Relaxed structures from a DFT study of cyclo[C(CCH3)CHCHCHCH] adsorbed on Al/Ni-terminated NiAl(110)

They can include metastable forms and reference structures, such as a clean host or a free molecule. Learned potentials proposed many of the starting structures, and made any amorphous part.

A slab (Al32C7H7Ni32), relaxed in rev-vdW-DF2 with the first 32 atoms held:
78
Lattice="9.9787 0 0 -3.3262 9.408 0 0 0 22.5" pbc="T T F"
Ni 0 0 6
Al 2.495 0 6
Ni 4.989 0 6
Al 7.484 0 6
Al -0.832 2.352 6
Ni 1.663 2.352 6
Al 4.158 2.352 6
Ni 6.652 2.352 6
Ni -1.663 4.704 6
Al 0.832 4.704 6
Ni 3.326 4.704 6
Al 5.821 4.704 6
Al -2.495 7.056 6
Ni 0 7.056 6
Al 2.495 7.056 6
Ni 4.989 7.056 6
Al 0.832 1.176 8.037
Ni 3.326 1.176 8.037
Al 5.821 1.176 8.037
Ni 8.316 1.176 8.037
Ni 0 3.528 8.037
Al 2.495 3.528 8.037
Ni 4.989 3.528 8.037
Al 7.484 3.528 8.037
Al -0.832 5.88 8.037
Ni 1.663 5.88 8.037
Al 4.158 5.88 8.037
Ni 6.653 5.88 8.037
Ni -1.663 8.232 8.037
Al 0.832 8.232 8.037
Ni 3.326 8.232 8.037
Al 5.821 8.232 8.037
Ni 4.991 0 10.015
Ni 6.627 2.327 9.988
Al 9.147 2.343 10.008
Ni 1.677 2.368 10.002
Al 4.157 2.359 10.034
Al 0.84 4.717 10.042
Ni 3.324 4.713 10.023
Al 2.502 7.058 10.037
Al 4.15 9.386 10.041
Al 2.493 0.01 10.07
Ni -1.656 4.722 10.06
Al 5.82 4.696 10.059
Al -2.487 7.066 10.127
Ni -0.032 7.083 10.13
Ni 5.038 7.058 10.115
Ni 6.635 9.367 10.086
Ni 8.287 1.184 11.894
Ni 0.004 3.487 11.92
Ni 3.377 1.238 11.964
Ni 4.969 3.487 11.98
Ni 6.653 5.753 12.027
Ni 1.69 5.898 11.963
Ni 3.319 8.216 11.98
Al 0.85 1.215 12.062
Al 7.467 3.439 12.058
Ni -1.588 8.357 12.136
Al 5.83 1.159 12.172
Al 2.49 3.536 12.166
Al -0.771 5.805 12.16
Al 4.153 5.852 12.16
Al 0.882 8.263 12.157
Al 5.747 8.263 12.322
C -2.88 8.671 13.771
H 6.815 5.823 13.897
C -2.118 6.234 13.902
C -1.923 7.67 14.149
H -0.362 1.213 14.4
C -1.045 5.547 14.568
H -0.959 4.468 14.677
C 0.313 0.419 14.758
H 1.277 0.884 15.029
C -0.735 7.786 14.956
C -0.214 6.517 15.186
H -0.297 8.727 15.285
H 9.849 0.019 15.688
H 0.708 6.293 15.721

A slab (Al32C7H7Ni32), relaxed in rev-vdW-DF2 with the first 32 atoms held:
78
Lattice="9.9787 0 0 -3.3262 9.408 0 0 0 22.5" pbc="T T F"
Ni 0 0 6
Al 2.495 0 6
Ni 4.989 0 6
Al 7.484 0 6
Al -0.832 2.352 6
Ni 1.663 2.352 6
Al 4.158 2.352 6
Ni 6.652 2.352 6
Ni -1.663 4.704 6
Al 0.832 4.704 6
Ni 3.326 4.704 6
Al 5.821 4.704 6
Al -2.495 7.056 6
Ni 0 7.056 6
Al 2.495 7.056 6
Ni 4.989 7.056 6
Al 0.832 1.176 8.037
Ni 3.326 1.176 8.037
Al 5.821 1.176 8.037
Ni 8.316 1.176 8.037
Ni 0 3.528 8.037
Al 2.495 3.528 8.037
Ni 4.989 3.528 8.037
Al 7.484 3.528 8.037
Al -0.832 5.88 8.037
Ni 1.663 5.88 8.037
Al 4.158 5.88 8.037
Ni 6.653 5.88 8.037
Ni -1.663 8.232 8.037
Al 0.832 8.232 8.037
Ni 3.326 8.232 8.037
Al 5.821 8.232 8.037
Al 4.171 2.346 10.018
Ni 1.684 2.351 9.988
Al 0.829 4.693 10.026
Ni 3.321 4.685 10
Al 5.824 4.718 10.034
Ni -0.013 7.032 9.994
Al -2.496 7.064 10.023
Al -0.823 9.389 10.013
Ni 9.962 0.032 10.08
Al -0.831 2.36 10.077
Ni 6.692 2.378 10.128
Ni 8.3 4.686 10.078
Al 2.494 7.043 10.076
Ni 4.967 7.08 10.074
Ni 1.699 9.391 10.08
Al 7.487 0.015 10.182
Ni 3.351 1.137 11.909
Ni 4.984 3.536 11.917
Ni 0.087 3.556 11.966
Ni 1.622 5.79 11.967
Ni 6.657 5.935 11.954
Ni -1.656 8.21 11.951
Al 1.005 1.183 12.092
Al 5.769 1.202 12.087
Al 2.54 3.499 12.149
Al 4.155 5.789 12.106
Al -0.833 5.896 12.145
Al 0.789 8.171 12.082
Al 5.843 8.23 12.112
Ni 8.637 1.27 12.191
Ni 3.267 8.025 12.162
Al 7.414 3.647 12.326
C 8.247 2.585 13.799
C 7.705 1.26 14.031
C 8.506 0.044 14.075
C 6.296 0.874 14.085
C 4.253 8.31 14.134
C 2.921 8.821 14.154
H -0.107 3.917 14.449
H 9.508 0.005 14.505
H 5.58 1.497 14.626
H 4.533 7.346 14.557
H 2.086 8.27 14.587
C -0.709 3.069 14.809
H -0.016 2.275 15.14
H 8.723 3.416 15.707

A slab (Al32C7H7Ni32), relaxed in rev-vdW-DF2 with the first 32 atoms held:
78
Lattice="9.9787 0 0 -3.3262 9.408 0 0 0 22.5" pbc="T T F"
Ni 0 0 6
Al 2.495 0 6
Ni 4.989 0 6
Al 7.484 0 6
Al -0.832 2.352 6
Ni 1.663 2.352 6
Al 4.158 2.352 6
Ni 6.652 2.352 6
Ni -1.663 4.704 6
Al 0.832 4.704 6
Ni 3.326 4.704 6
Al 5.821 4.704 6
Al -2.495 7.056 6
Ni 0 7.056 6
Al 2.495 7.056 6
Ni 4.989 7.056 6
Al 0.832 1.176 8.037
Ni 3.326 1.176 8.037
Al 5.821 1.176 8.037
Ni 8.316 1.176 8.037
Ni 0 3.528 8.037
Al 2.495 3.528 8.037
Ni 4.989 3.528 8.037
Al 7.484 3.528 8.037
Al -0.832 5.88 8.037
Ni 1.663 5.88 8.037
Al 4.158 5.88 8.037
Ni 6.653 5.88 8.037
Ni -1.663 8.232 8.037
Al 0.832 8.232 8.037
Ni 3.326 8.232 8.037
Al 5.821 8.232 8.037
Al 2.477 0.021 10.042
Al 7.474 0.008 10.028
Ni 9.965 0.02 10.019
Al 4.135 2.349 10.039
Ni 6.62 2.334 10.008
Ni -1.66 4.699 10.048
Al 5.806 4.696 10.022
Al 2.49 7.072 10.049
Ni 4.995 7.07 9.999
Al 7.475 7.076 10.022
Al -0.84 2.375 10.1
Ni 1.632 2.381 10.068
Al 0.822 4.727 10.131
Ni 3.288 4.722 10.074
Ni 0.024 7.102 10.108
Ni 1.631 9.386 10.088
Ni 6.642 5.888 11.926
Ni 3.375 8.275 11.944
Ni 8.247 1.142 11.97
Ni 3.291 1.175 11.982
Ni 4.96 3.514 11.955
Al -0.928 5.921 12.032
Ni -1.696 8.262 11.951
Al 0.787 1.178 12.133
Al 7.382 3.505 12.085
Al 4.273 5.891 12.083
Ni 1.911 5.955 12.092
Al 5.776 1.185 12.155
Al 2.52 3.499 12.155
Ni -0.122 3.559 12.19
Al 5.83 8.243 12.153
Al 0.725 8.258 12.401
C 1.564 7.079 13.831
C -0.055 5.016 13.877
C 1.257 5.693 14.071
H -0.957 5.548 14.23
C 0.098 3.631 14.3
H 3.031 8.616 14.406
C 2.133 4.675 14.633
H -0.728 3.014 14.652
C 1.447 3.472 14.767
C 2.586 7.682 14.783
H 3.182 4.827 14.884
H 3.416 7.004 15.043
H 1.865 2.547 15.161
H 2.063 7.93 15.726

A slab (Al32C7H7Ni32), relaxed in rev-vdW-DF2 with the first 32 atoms held:
78
Lattice="9.9787 0 0 -3.3262 9.408 0 0 0 22.5" pbc="T T F"
Ni 0 0 6
Al 2.495 0 6
Ni 4.989 0 6
Al 7.484 0 6
Al -0.832 2.352 6
Ni 1.663 2.352 6
Al 4.158 2.352 6
Ni 6.652 2.352 6
Ni -1.663 4.704 6
Al 0.832 4.704 6
Ni 3.326 4.704 6
Al 5.821 4.704 6
Al -2.495 7.056 6
Ni 0 7.056 6
Al 2.495 7.056 6
Ni 4.989 7.056 6
Al 0.832 1.176 8.037
Ni 3.326 1.176 8.037
Al 5.821 1.176 8.037
Ni 8.316 1.176 8.037
Ni 0 3.528 8.037
Al 2.495 3.528 8.037
Ni 4.989 3.528 8.037
Al 7.484 3.528 8.037
Al -0.832 5.88 8.037
Ni 1.663 5.88 8.037
Al 4.158 5.88 8.037
Ni 6.653 5.88 8.037
Ni -1.663 8.232 8.037
Al 0.832 8.232 8.037
Ni 3.326 8.232 8.037
Al 5.821 8.232 8.037
Al 2.5 0.016 10.044
Ni 5.001 0 10.027
Al 4.156 2.339 10.018
Ni 6.655 2.349 10.044
Al -0.828 2.355 10.025
Ni 1.677 2.363 10.01
Al 0.828 4.713 10.042
Ni 3.312 4.692 10.007
Al 5.809 4.688 10.026
Al 2.503 7.061 10.028
Al 4.158 9.402 10.048
Ni -0.024 7.071 10.082
Ni 5.042 7.078 10.116
Al 7.484 7.051 10.111
Ni 6.637 9.387 10.072
Ni 8.302 4.709 10.158
Ni 8.331 1.187 11.94
Ni 0.014 3.514 11.942
Ni 4.947 3.461 11.927
Ni 3.354 1.22 11.965
Ni 6.596 5.711 11.994
Ni 1.687 5.9 11.953
Ni 3.322 8.221 11.975
Ni -1.604 8.273 12.026
Al 0.855 1.215 12.085
Al 4.122 5.862 12.069
Al 0.853 8.259 12.144
Al 5.835 1.157 12.164
Al 2.491 3.542 12.17
Al 7.501 3.453 12.247
Al -0.761 5.862 12.227
Al 5.778 8.292 12.345
C -2.754 7.991 13.715
C 7.495 6.57 14.013
C 6.501 5.519 14.089
H 5.472 5.747 14.372
C -1.22 5.963 14.428
C 7.169 4.303 14.554
H 0.639 0.562 14.653
H -0.332 6.53 14.709
C -1.466 4.605 14.787
H 6.651 3.399 14.875
C -2.429 8.92 14.877
H -0.707 3.901 15.127
H -1.361 8.902 15.158
H -3.013 8.626 15.77

A slab (Al32C7H7Ni32), relaxed in rev-vdW-DF2 with the first 32 atoms held:
78
Lattice="9.9787 0 0 -3.3262 9.408 0 0 0 22.5" pbc="T T F"
Ni 0 0 6
Al 2.495 0 6
Ni 4.989 0 6
Al 7.484 0 6
Al -0.832 2.352 6
Ni 1.663 2.352 6
Al 4.158 2.352 6
Ni 6.652 2.352 6
Ni -1.663 4.704 6
Al 0.832 4.704 6
Ni 3.326 4.704 6
Al 5.821 4.704 6
Al -2.495 7.056 6
Ni 0 7.056 6
Al 2.495 7.056 6
Ni 4.989 7.056 6
Al 0.832 1.176 8.037
Ni 3.326 1.176 8.037
Al 5.821 1.176 8.037
Ni 8.316 1.176 8.037
Ni 0 3.528 8.037
Al 2.495 3.528 8.037
Ni 4.989 3.528 8.037
Al 7.484 3.528 8.037
Al -0.832 5.88 8.037
Ni 1.663 5.88 8.037
Al 4.158 5.88 8.037
Ni 6.653 5.88 8.037
Ni -1.663 8.232 8.037
Al 0.832 8.232 8.037
Ni 3.326 8.232 8.037
Al 5.821 8.232 8.037
Al 2.506 0.009 10.014
Al 4.146 2.349 10.037
Ni 6.65 2.331 10.05
Ni 1.657 2.354 10.028
Ni -1.656 4.694 10.023
Al 0.829 4.698 10.035
Ni 3.321 4.702 10.028
Al 5.816 4.7 10.024
Ni 0.022 7.054 10.011
Ni 1.689 9.4 10.037
Al 9.139 2.338 10.083
Al -2.476 7.046 10.057
Al 2.521 7.07 10.1
Al 4.168 9.405 10.086
Ni 6.635 9.404 10.08
Ni 4.995 7.081 10.156
Ni 4.995 3.515 11.949
Ni 6.645 5.807 11.947
Ni -1.58 8.278 11.932
Ni 3.306 1.166 11.96
Ni 0.016 3.562 11.98
Ni 1.627 5.832 11.955
Al 0.822 1.205 12.134
Al 5.756 1.188 12.105
Ni 8.268 1.16 12.138
Al 7.505 3.525 12.13
Al -0.837 5.894 12.146
Al 0.835 8.221 12.111
Al 2.5 3.515 12.168
Al 4.138 5.824 12.166
Al 5.976 8.177 12.181
Ni 3.364 8.28 12.18
C 7.175 0.388 13.621
C 4.341 8.493 14.105
C 5.737 8.136 14.335
H 5.848 2.013 14.407
C 3.57 7.337 14.494
H 6.504 8.886 14.537
H 2.485 7.293 14.556
C 6.392 1.108 14.734
C 5.771 6.802 14.841
C 4.464 6.309 14.904
H 6.671 6.271 15.143
H 5.672 0.437 15.233
H 4.169 5.315 15.236
H 7.125 1.439 15.492
